Relaxed crystal structures

NaCuHf2Se5 (Cmcm), relaxed in r2SCAN:
{"group": "Cmcm", "cell": {"a": 3.795, "b": 13.787, "c": 16.299}, "sites": [["Na", "4c", 0, 0.0292, 0.25], ["Cu", "4c", 0, 0.3159, 0.25], ["Hf", "8f", 0, 0.2127, 0.599], ["Se", "4c", 0, 0.7038, 0.25], ["Se", "8f", 0, 0.1576, 0.0586], ["Se", "8f", 0, 0.4181, 0.1307]]}

KCuHf2Se5 (Cmcm), relaxed in r2SCAN:
{"group": "Cmcm", "cell": {"a": 3.826, "b": 14.891, "c": 16.269}, "sites": [["K", "4c", 0, 0.0379, 0.25], ["Cu", "4c", 0, 0.3212, 0.25], ["Hf", "8f", 0, 0.2106, 0.5981], ["Se", "4c", 0, 0.7184, 0.25], ["Se", "8f", 0, 0.1672, 0.0616], ["Se", "8f", 0, 0.4103, 0.1264]]}

K2Dy4Cu4Se9 (C2/m), relaxed in r2SCAN:
{"group": "C2/m", "cell": {"a": 14.223, "b": 4.092, "c": 16.445, "beta": 109.27}, "sites": [["K", "4i", 0.0321, 0, 0.7683], ["Dy", "4i", 0.2329, 0, 0.604], ["Dy", "4i", 0.345, 0, 0.9443], ["Cu", "4i", 0.2408, 0, 0.2286], ["Cu", "4i", 0.4265, 0, 0.5293], ["Se", "2a", 0, 0, 0], ["Se", "4i", 0.1353, 0, 0.4236], ["Se", "4i", 0.3015, 0, 0.1046], ["Se", "4i", 0.3548, 0, 0.7776], ["Se", "4i", 0.3922, 0, 0.3703]]}

K2CuAsSe4 (Fddd), relaxed in r2SCAN:
{"group": "Fddd", "origin": 2, "cell": {"a": 6.128, "b": 13.403, "c": 22.204}, "sites": [["K", "16g", 0.125, 0.125, 0.4395], ["Cu", "8a", 0.125, 0.125, 0.125], ["As", "8b", 0.125, 0.125, 0.625], ["Se", "32h", 0.1056, 0.2773, 0.935]]}
